Relaxed surfaces of Mg2Sn2Sb3P (C2)

Miller indices refer to the conventional cell with roughly a = 14.0 Å, b = 6.4 Å, c = 6.4 Å, beta = 116.2°. A slab's termination, or an adsorbate's site, needn't be the most stable one. Unless it was free, the lattice is the bulk crystal's, which may come from another functional.

A (100) slab (12 Mg, 6 P, 18 Sb and 12 Sn atoms), relaxed in r2SCAN+rVV10:
48
Lattice="6.4243 0 0 0 12.6317 0 0 0 33.0311" pbc="T T F"
Sb 1.939 0.521 7.1
Sb 4.049 2.449 7.11
Sn 6.184 1.448 8.747
Sn 0.526 6.753 9.023
Mg 2.957 11.452 9.045
Mg 3.45 4.354 9.069
Sb 1.294 9.326 9.992
P 4.758 6.187 10.266
P 4.852 12.516 10.308
Sb 1.283 3.193 10.402
Mg 3.162 7.732 11.537
Mg 3.228 1.391 11.608
Sn 6.2 10.964 11.779
Sn 6.048 4.795 11.989
Sb 1.46 12.62 13.309
Sb 1.456 6.397 13.397
Sb 4.615 9.289 13.381
Sb 4.573 2.989 13.503
Sn 2.903 4.625 15.036
Sn 2.977 10.943 14.972
Mg 0.025 1.645 15.079
Mg 6.39 8.024 15.119
Sb 4.64 0 16.516
P 1.493 3.121 16.536
Sb 4.605 6.316 16.516
P 1.493 9.511 16.495
Mg 6.39 4.608 17.912
Sn 2.903 8.007 17.995
Mg 0.025 10.986 17.952
Sn 2.977 1.689 18.059
Sb 4.573 9.643 19.528
Sb 4.615 3.342 19.65
Sb 1.456 6.234 19.634
Sb 1.46 0.011 19.722
Sn 6.048 7.836 21.042
Sn 6.2 1.668 21.252
Mg 3.228 11.24 21.423
Mg 3.162 4.9 21.494
Sb 1.283 9.438 22.629
P 4.852 0.116 22.723
P 4.758 6.444 22.765
Sb 1.294 3.305 23.039
Mg 2.957 1.18 23.986
Sn 0.526 5.879 24.008
Mg 3.45 8.278 23.963
Sn 6.184 11.184 24.284
Sb 4.049 10.183 25.921
Sb 1.939 12.111 25.931

A (110) slab (6 Mg, 3 P, 9 Sb and 6 Sn atoms), relaxed in r2SCAN+rVV10 with the first 11 atoms held:
24
Lattice="6.3158 0 0 -3.0684 7.0089 0 0 0 30.504" pbc="T T F"
Sb 0 2.129 11.924
Mg -1.699 4.196 12.87
Sb -0.025 6.39 13.368
Mg 1.699 1.7 14.157
P 3.158 3.652 14.878
Sn 1.692 5.658 15.455
Sb 0.025 0.833 16.233
Sn 4.624 2.958 16.847
Sb 0 5.073 17.634
Mg 1.37 0.131 18.58
Sb 3.043 2.325 19.078
Sb 0.542 3.497 7.172
Mg 4.747 2.13 8.097
Mg -0.864 5.447 8.624
P 3.111 0.711 9.208
Sn 1.581 2.751 9.696
Sb 3.326 4.867 10.417
Sn 1.588 6.999 11.165
Mg 1.555 4.509 19.991
P 2.99 6.514 20.515
Sn 4.84 1.642 21.189
Sn -1.124 6.003 21.617
Sb 0.577 3.265 22.335
Sb 2.604 1.325 23.084
